Relaxed structures from a DFT study of a regular Si-Si bond near the interface of SiO2 on Si(001) under 1.5% biaxial compression

They can include metastable forms and reference structures, such as a clean host or a free molecule. Learned potentials proposed many of the starting structures, and made any amorphous part.

A periodic cell (H6O69Si133, charge +2), relaxed in r2SCAN:
208
Lattice="10.7253 0 0 0 10.7253 0 0.5164 0.1638 30.357" pbc="T T T"
O 2.778 8.074 0.133
O 8.204 2.668 0.231
Si 4.371 4.026 0.584
Si 1.625 6.99 0.559
Si 3.896 9.191 0.578
Si 1.269 1.298 0.678
Si 7.33 7.249 0.737
Si 8.998 8.954 0.729
Si 7.157 1.518 0.751
Si 9.319 3.74 0.782
Si 2.791 5.317 1.828
Si 2.809 0.061 1.944
Si 5.502 8.092 1.941
Si 8.212 5.444 1.969
Si 0.101 8.094 1.974
Si 5.608 2.723 2.065
Si 8.203 10.678 2.123
Si 0.067 2.606 2.175
Si 4.164 6.659 3.246
Si 4.178 1.367 3.334
Si 1.489 4.042 3.33
Si 1.464 9.442 3.327
Si 6.901 4.103 3.398
Si 9.584 6.697 3.385
Si 6.749 9.419 3.422
Si 9.509 1.269 3.52
Si 2.831 2.704 4.724
Si 5.492 5.401 4.745
Si 2.83 8.038 4.66
Si 8.172 8.049 4.73
Si 5.462 0.048 4.798
Si 8.186 2.712 4.802
Si 0.18 5.365 4.769
Si 0.177 10.694 4.84
Si 1.506 1.364 6.133
Si 6.831 1.375 6.146
Si 4.17 4.039 6.103
Si 9.56 4.029 6.141
Si 1.52 6.725 6.099
Si 6.847 6.721 6.123
Si 4.135 9.374 6.099
Si 9.519 9.361 6.135
Si 0.161 2.691 7.535
Si 5.497 2.717 7.519
Si 2.841 5.383 7.504
Si 8.198 5.371 7.505
Si 0.157 8.034 7.502
Si 5.5 8.067 7.504
Si 2.821 10.72 7.509
Si 8.197 10.746 7.502
Si 4.165 1.349 8.853
Si 9.531 1.351 8.893
Si 1.508 4.039 8.883
Si 6.86 4.036 8.884
Si 4.179 6.715 8.884
Si 9.556 6.696 8.872
Si 1.475 9.385 8.879
Si 6.862 9.404 8.861
Si 8.203 8.041 10.233
Si 5.534 10.771 10.226
Si 2.841 2.681 10.258
Si 8.188 2.698 10.287
Si 5.53 5.379 10.27
Si 10.893 5.372 10.275
Si 2.826 8.055 10.268
Si 10.862 10.721 10.27
Si 1.504 1.327 11.613
Si 4.198 4.014 11.62
Si 9.548 4.041 11.645
Si 6.893 6.707 11.632
Si 4.22 9.412 11.567
Si 9.506 9.379 11.626
Si 6.819 1.375 11.657
Si 1.504 6.705 11.662
Si 10.895 2.676 12.984
Si 2.889 5.348 13.011
Si 10.837 8.041 13.017
Si 5.551 8.086 12.958
Si 2.907 10.742 12.957
Si 8.12 10.689 12.992
Si 5.51 2.737 13.092
Si 8.21 5.375 13.063
Si 1.684 9.239 14.243
Si 9.431 1.376 14.257
Si 1.53 3.997 14.349
Si 4.326 6.678 14.321
Si 4.162 1.362 14.43
Si 6.798 9.387 14.441
Si 6.862 4.087 14.496
Si 9.51 6.734 14.461
O 1.108 10.151 15.469
Si 2.918 7.909 15.645
Si 10.901 5.329 15.709
Si 8.185 2.648 15.766
Si 2.925 2.793 15.841
Si 5.436 10.73 15.833
Si 10.517 0.253 15.934
Si 5.663 5.577 15.873
Si 8.123 8.044 15.859
Si 9.858 3.721 16.985
Si 1.725 6.45 17.027
O 2.11 2.083 17.103
Si 4.06 4.439 17.064
Si 3.899 9.45 17.06
Si 7.021 1.136 17.164
Si 9.135 9.635 17.208
Si 0.506 1.888 17.365
Si 6.767 6.99 17.479
O 2.839 5.395 17.596
H 2.883 10.339 17.683
O 7.983 10.667 17.735
H 9.491 4.126 18.344
O 1.04 7.177 18.302
O 4.819 3.919 18.392
O 6.521 1.949 18.471
O 9.773 8.894 18.511
Si 5.231 8.408 18.631
O 10.899 1.293 18.822
Si 6.113 3.348 19.165
O 7.372 4.373 19.157
O 9.419 6.32 19.152
Si 10.46 7.569 19.165
Si 7.846 5.924 19.371
O 5.822 9.669 19.508
O 4.586 7.368 19.729
Si 10.635 1.232 20.406
O 10.939 7.961 20.649
O 5.654 3.101 20.669
O 9.049 1.113 20.754
O 7.604 6.258 20.947
O 0.641 10.613 20.946
O 4.488 0.774 21.025
O 0.49 2.587 21.017
Si 5.466 10.221 21.004
O 3.086 2.934 21.339
Si 4.39 7.489 21.349
Si 4.547 2.309 21.538
Si 10.764 9.26 21.602
O 2.879 7.084 21.719
O 6.831 10.664 21.716
O 1.378 4.875 21.833
O 4.718 9.014 21.781
O 9.167 9.455 21.828
Si 8.402 0.155 21.901
Si 1.615 3.264 21.938
O 5.37 6.5 22.154
Si 6.881 5.999 22.385
Si 2.219 5.962 22.673
O 6.908 4.442 22.838
O 0.792 9.041 23.001
O 5.086 2.464 23.059
O 8.659 0.815 23.346
O 1.399 2.666 23.419
O 3.395 5.133 23.415
O 7.533 6.866 23.587
Si 6.131 3.428 23.845
O 1.348 6.636 23.846
H 1.905 3.024 24.155
Si 0.631 8.024 24.238
O 9.813 7.708 24.488
O 7.151 2.503 24.679
Si 7.984 1.126 24.77
O 5.323 4.32 24.933
Si 3.869 5.009 24.943
Si 8.411 7.094 24.924
O 7.022 10.611 25.204
O 2.75 4.041 25.615
O 1.26 8.676 25.554
O 8.605 5.681 25.714
O 3.942 6.448 25.657
O 9.181 1.323 25.839
O 7.755 8.156 25.958
O 5.258 8.737 26.054
Si 6.738 9.382 26.214
H 2.823 10.54 26.253
O 0.727 2.609 26.488
Si 4.387 7.553 26.746
Si 2.072 9.385 26.747
Si 2.017 3.464 26.924
Si 9.956 2.177 26.952
Si 8.816 5.128 27.215
O 9.146 3.544 27.267
O 3.08 8.265 27.376
O 3.056 2.495 27.693
O 5.173 4.108 27.725
O 6.882 9.971 27.73
O 1.656 4.709 27.89
O 10.041 5.958 27.917
O 5.235 6.78 27.901
O 1.034 9.873 27.89
O 5.377 1.418 28.008
O 7.474 5.368 28.077
O 10.101 1.218 28.259
Si 4.518 2.745 28.314
Si 5.905 5.399 28.396
Si 6.105 0.191 28.773
Si 0.571 5.461 28.807
Si 10.797 10.638 28.913
O 9.712 9.585 29.519
O 1.332 6.66 29.586
O 5.013 10.026 29.582
H 7.573 7.179 29.662
O 7.132 0.853 29.828
O 4.4 3 29.921
O 10.732 4.403 29.891
H 2.282 2.41 30.038
O 5.706 5.275 30.019
O 0.883 0.35 30.25

A periodic cell (H6O69Si133, charge +2), relaxed in HSE06:
208
Lattice="10.7253 0 0 0 10.7253 0 0.5164 0.1638 30.357" pbc="T T T"
O 2.778 8.059 0.158
O 8.181 2.666 0.26
Si 4.368 4.046 0.622
Si 1.629 6.981 0.613
Si 3.895 9.173 0.614
Si 1.264 1.292 0.728
Si 7.142 1.514 0.797
Si 9.293 3.725 0.838
Si 7.334 7.249 0.802
Si 9.002 8.955 0.787
Si 2.781 5.311 1.855
Si 2.792 0.032 1.97
Si 8.199 5.429 2.011
Si 0.097 8.075 2.003
Si 5.486 8.078 1.976
Si 5.592 2.719 2.082
Si 10.756 2.577 2.21
Si 8.179 10.671 2.151
Si 4.146 6.643 3.293
Si 4.155 1.357 3.357
Si 1.467 4.023 3.351
Si 6.879 4.089 3.443
Si 9.569 6.685 3.421
Si 1.445 9.425 3.375
Si 6.726 9.409 3.455
Si 9.483 1.243 3.575
Si 2.8 2.684 4.731
Si 2.803 8.017 4.676
Si 8.144 8.032 4.739
Si 5.432 0.032 4.812
Si 8.157 2.688 4.819
Si 0.158 5.341 4.783
Si 5.461 5.373 4.77
Si 0.149 10.672 4.869
Si 4.125 4.013 6.132
Si 1.486 6.707 6.122
Si 6.812 6.708 6.141
Si 4.099 9.357 6.12
Si 1.479 1.352 6.159
Si 6.796 1.357 6.171
Si 9.529 4.01 6.161
Si 9.475 9.34 6.165
Si 5.452 2.682 7.523
Si 10.85 2.669 7.539
Si 8.156 5.348 7.499
Si 2.796 5.357 7.51
Si 5.461 8.048 7.507
Si 10.834 8.005 7.503
Si 2.785 10.701 7.513
Si 8.145 10.717 7.517
Si 4.13 1.316 8.879
Si 9.488 1.329 8.898
Si 1.455 4.022 8.903
Si 6.807 4.015 8.876
Si 4.133 6.693 8.891
Si 9.495 6.677 8.88
Si 1.429 9.363 8.875
Si 6.797 9.385 8.893
Si 2.811 2.667 10.245
Si 8.141 8.016 10.233
Si 8.12 2.665 10.256
Si 10.815 5.346 10.27
Si 5.49 5.36 10.256
Si 2.764 8.024 10.25
Si 5.457 10.723 10.271
Si 10.817 10.69 10.254
Si 1.463 1.315 11.585
Si 4.16 4.005 11.622
Si 9.428 4.034 11.626
Si 1.427 6.689 11.644
Si 6.82 6.692 11.645
Si 4.123 9.351 11.619
Si 9.454 9.355 11.615
Si 6.781 1.34 11.66
Si 10.795 2.645 12.88
Si 2.833 5.357 12.968
Si 5.468 8.024 12.999
Si 10.758 8.005 13
Si 2.779 10.692 12.98
Si 8.082 10.653 12.988
Si 5.489 2.722 13.066
Si 8.118 5.362 13.073
Si 9.461 1.31 14.244
Si 1.402 4.013 14.222
Si 1.425 9.319 14.319
Si 4.217 1.242 14.37
Si 4.16 6.681 14.385
Si 6.767 9.335 14.429
Si 6.809 4.048 14.527
Si 9.446 6.708 14.463
Si 2.505 2.357 15.427
Si 10.818 10.718 15.6
Si 8.256 2.636 15.728
Si 10.896 5.345 15.693
Si 2.779 8.026 15.688
Si 5.413 5.393 15.908
Si 8.089 8.035 15.873
Si 5.475 10.686 15.856
O 1.272 1.28 16.183
Si 9.912 3.728 17.007
Si 1.67 6.504 17.049
Si 7.1 1.155 17.096
O 2.632 2.934 17.114
Si 3.88 9.487 17.096
Si 9.271 9.661 17.145
Si 3.807 4.326 17.365
Si 0.952 2.306 17.52
Si 6.644 6.931 17.46
O 8.211 10.801 17.623
O 2.736 5.454 17.744
H 2.911 10.445 17.701
O 0.957 7.199 18.308
O 6.511 1.958 18.375
H 9.546 4.093 18.382
O 9.802 8.97 18.512
O 4.716 3.842 18.578
Si 5.19 8.398 18.641
O 0.649 1.357 18.757
O 7.345 4.373 19.068
O 9.33 6.391 19.105
Si 6.138 3.301 19.178
Si 10.4 7.609 19.179
Si 7.778 5.931 19.356
O 5.839 9.676 19.442
O 4.59 7.397 19.789
Si 10.887 1.25 20.351
O 9.288 1.189 20.638
O 5.835 2.994 20.701
O 10.902 7.969 20.658
O 0.719 2.612 20.945
O 7.595 6.182 20.946
Si 5.574 10.255 20.947
O 0.796 10.585 20.867
O 4.532 0.759 21.032
O 3.255 3.004 21.312
Si 4.477 7.539 21.418
O 6.976 10.813 21.468
Si 4.662 2.285 21.566
Si 10.832 9.294 21.591
Si 8.522 0.301 21.796
O 1.518 4.934 21.775
O 2.96 7.2 21.82
O 4.935 9.043 21.802
O 9.258 9.592 21.796
Si 1.785 3.334 21.917
O 5.424 6.51 22.197
Si 6.927 5.982 22.427
Si 2.277 6.026 22.698
O 6.919 4.435 22.89
O 0.832 9.072 22.991
O 5.154 2.428 23.089
O 8.641 0.969 23.247
O 1.531 2.714 23.371
O 3.415 5.174 23.456
O 7.634 6.856 23.579
O 1.319 6.656 23.814
Si 6.152 3.422 23.906
H 1.92 3.099 24.162
Si 0.663 8.065 24.248
O 9.845 7.784 24.519
Si 8.031 1.147 24.739
O 7.168 2.509 24.741
O 5.306 4.299 24.959
Si 3.874 5.029 24.993
Si 8.463 7.116 24.953
O 7.111 10.596 25.151
O 1.353 8.709 25.522
O 2.728 4.087 25.641
O 8.666 5.711 25.737
O 3.983 6.474 25.669
O 9.264 1.333 25.754
O 7.767 8.169 25.957
O 5.289 8.758 26.05
Si 6.768 9.412 26.212
H 2.829 10.583 26.331
O 0.754 2.611 26.492
Si 4.429 7.577 26.766
Si 2.094 9.399 26.781
Si 9.981 2.165 26.932
Si 2.023 3.476 26.961
O 9.158 3.527 27.227
Si 8.84 5.116 27.236
O 3.117 8.282 27.382
O 3.079 2.51 27.695
O 5.185 4.114 27.744
O 6.883 10.028 27.709
O 1.647 4.692 27.94
O 5.276 6.785 27.9
O 0.998 9.82 27.884
O 10.054 5.928 27.958
O 5.366 1.42 28.058
O 7.485 5.35 28.069
O 10.09 1.172 28.206
Si 4.527 2.759 28.352
Si 5.922 5.398 28.423
Si 6.106 0.193 28.813
Si 0.57 5.441 28.877
Si 10.794 10.622 28.922
O 1.335 6.637 29.638
O 9.722 9.593 29.572
O 5.042 9.994 29.613
H 7.584 7.168 29.727
O 7.131 0.849 29.861
O 4.393 3.034 29.942
O 10.718 4.387 29.945
O 5.711 5.28 30.035
O 0.92 0.388 30.199
H 2.325 2.443 30.154

A periodic cell (H6O69Si133, charge +1, net moment 1 μB), relaxed in HSE06:
208
Lattice="10.7253 0 0 0 10.7253 0 0.5164 0.1638 30.357" pbc="T T T"
O 2.777 8.057 0.175
O 8.189 2.661 0.269
Si 4.358 4.036 0.611
Si 1.627 6.973 0.611
Si 3.891 9.172 0.631
Si 1.264 1.275 0.716
Si 7.141 1.512 0.787
Si 9.304 3.724 0.832
Si 7.332 7.245 0.798
Si 8.998 8.953 0.777
Si 2.786 5.309 1.869
Si 2.791 0.035 1.987
Si 8.204 5.429 2.015
Si 0.094 8.075 2.006
Si 5.492 8.077 1.988
Si 5.588 2.717 2.083
Si 0.047 2.575 2.207
Si 8.18 10.669 2.153
Si 4.151 6.646 3.295
Si 4.16 1.359 3.365
Si 1.474 4.021 3.359
Si 6.88 4.089 3.434
Si 9.573 6.686 3.426
Si 1.443 9.422 3.374
Si 6.733 9.41 3.462
Si 9.487 1.249 3.563
Si 2.811 8.023 4.692
Si 5.443 0.039 4.828
Si 2.813 2.691 4.754
Si 8.163 2.694 4.828
Si 0.168 5.345 4.797
Si 5.475 5.383 4.779
Si 8.156 8.036 4.758
Si 0.151 10.674 4.875
Si 4.148 4.029 6.14
Si 1.5 6.711 6.133
Si 4.108 9.366 6.129
Si 1.482 1.35 6.16
Si 6.808 1.366 6.181
Si 9.538 4.012 6.166
Si 6.824 6.713 6.153
Si 9.486 9.348 6.178
Si 5.477 2.705 7.547
Si 2.821 5.373 7.534
Si 8.174 5.354 7.519
Si 0.131 8.017 7.526
Si 5.472 8.058 7.526
Si 2.795 10.712 7.532
Si 8.161 10.731 7.54
Si 0.135 2.669 7.555
Si 4.132 1.349 8.88
Si 9.502 1.336 8.926
Si 1.483 4.017 8.898
Si 6.839 4.028 8.911
Si 4.153 6.713 8.919
Si 9.522 6.678 8.89
Si 1.446 9.376 8.9
Si 6.803 9.403 8.902
Si 8.158 8.026 10.229
Si 2.824 2.685 10.283
Si 8.16 2.683 10.313
Si 10.861 5.338 10.272
Si 5.508 5.369 10.291
Si 2.792 8.054 10.294
Si 10.844 10.71 10.294
Si 5.461 10.765 10.271
Si 1.485 1.333 11.636
Si 1.475 6.662 11.649
Si 4.123 9.44 11.643
Si 9.467 9.351 11.614
Si 6.763 1.375 11.678
Si 4.175 4.022 11.66
Si 9.529 4.023 11.667
Si 6.855 6.71 11.652
Si 10.886 2.664 13.007
Si 2.863 5.363 13.042
Si 10.778 7.962 12.965
Si 5.494 8.096 12.955
Si 8.077 10.668 12.956
Si 5.467 2.73 13.132
Si 8.191 5.367 13.05
Si 2.802 10.761 13.076
Si 9.439 1.29 14.223
Si 1.403 9.295 14.261
Si 1.536 3.984 14.384
Si 4.223 6.783 14.36
Si 6.772 9.372 14.421
Si 4.125 1.376 14.527
Si 6.855 4.104 14.486
Si 9.499 6.691 14.474
Si 10.717 10.586 15.551
Si 8.23 2.636 15.689
Si 10.926 5.32 15.734
Si 2.773 8.064 15.665
Si 5.696 5.683 15.824
Si 8.123 8.056 15.823
Si 5.477 10.729 15.846
Si 2.993 2.909 15.928
O 1.052 0.875 16.273
Si 9.935 3.612 16.936
Si 4.165 4.547 17.034
Si 1.76 6.479 17.039
Si 7.128 1.138 17.105
Si 3.909 9.496 17.082
Si 9.267 9.602 17.085
Si 0.792 1.985 17.426
O 2.309 2.571 17.433
Si 6.801 7.024 17.474
O 2.972 5.53 17.574
O 8.209 10.741 17.603
H 2.984 10.438 17.764
O 4.937 3.964 18.332
H 9.521 4.01 18.288
O 6.62 1.946 18.419
O 1.088 7.13 18.359
O 9.838 8.864 18.423
Si 5.253 8.411 18.612
O 10.969 1.218 18.734
Si 6.2 3.344 19.105
O 7.46 4.366 19.137
Si 10.486 7.564 19.148
O 9.449 6.317 19.151
Si 7.879 5.926 19.355
O 5.853 9.69 19.466
O 4.647 7.39 19.749
Si 10.703 1.244 20.326
O 5.723 3.085 20.605
O 10.926 7.995 20.636
O 9.128 1.18 20.732
O 0.596 2.617 20.859
O 7.618 6.246 20.935
Si 5.504 10.26 20.949
O 0.68 10.636 20.922
O 4.5 0.794 20.974
O 3.156 2.996 21.278
Si 4.451 7.533 21.36
Si 4.596 2.33 21.472
Si 10.771 9.298 21.575
O 6.87 10.754 21.623
O 2.938 7.135 21.732
Si 1.669 3.305 21.834
O 1.43 4.916 21.763
O 4.788 9.062 21.767
O 9.18 9.522 21.791
Si 8.435 0.229 21.856
O 5.425 6.565 22.196
Si 6.926 6.018 22.388
Si 2.24 6 22.638
O 6.907 4.466 22.852
O 5.112 2.475 23
O 0.771 9.078 22.985
O 8.639 0.854 23.323
O 1.404 2.684 23.298
O 3.383 5.162 23.414
O 7.633 6.859 23.578
Si 6.12 3.436 23.829
O 1.323 6.664 23.78
H 1.853 3.047 24.064
Si 0.654 8.059 24.222
O 9.854 7.757 24.57
O 7.127 2.507 24.671
Si 7.975 1.141 24.756
O 5.282 4.292 24.917
Si 3.848 5.015 24.94
Si 8.449 7.114 24.948
O 7.029 10.621 25.208
O 1.361 8.71 25.495
O 2.711 4.071 25.613
O 3.952 6.447 25.657
O 9.177 1.351 25.812
O 8.637 5.712 25.753
O 7.745 8.174 25.95
O 5.257 8.736 26.061
Si 6.731 9.397 26.222
H 2.836 10.568 26.349
O 0.727 2.601 26.482
Si 4.393 7.546 26.752
Si 2.083 9.382 26.764
Si 9.956 2.172 26.946
Si 2.003 3.471 26.927
Si 8.827 5.131 27.247
O 9.161 3.547 27.27
O 3.086 8.253 27.382
O 3.058 2.515 27.685
O 5.192 4.092 27.739
O 6.854 9.987 27.737
O 1.622 4.69 27.909
O 5.24 6.762 27.895
O 0.983 9.811 27.87
O 10.037 5.95 27.976
O 5.34 1.403 28.06
O 7.474 5.359 28.09
O 10.097 1.183 28.226
Si 4.507 2.75 28.339
Si 5.907 5.388 28.414
Si 6.09 0.184 28.814
Si 0.566 5.441 28.861
Si 10.793 10.616 28.913
O 1.347 6.623 29.634
O 9.715 9.59 29.565
O 5.027 10.005 29.637
H 7.573 7.164 29.726
O 7.124 0.857 29.85
O 4.372 3.03 29.933
O 10.723 4.386 29.939
O 5.694 5.274 30.03
H 2.316 2.414 30.126
O 0.922 0.356 30.203
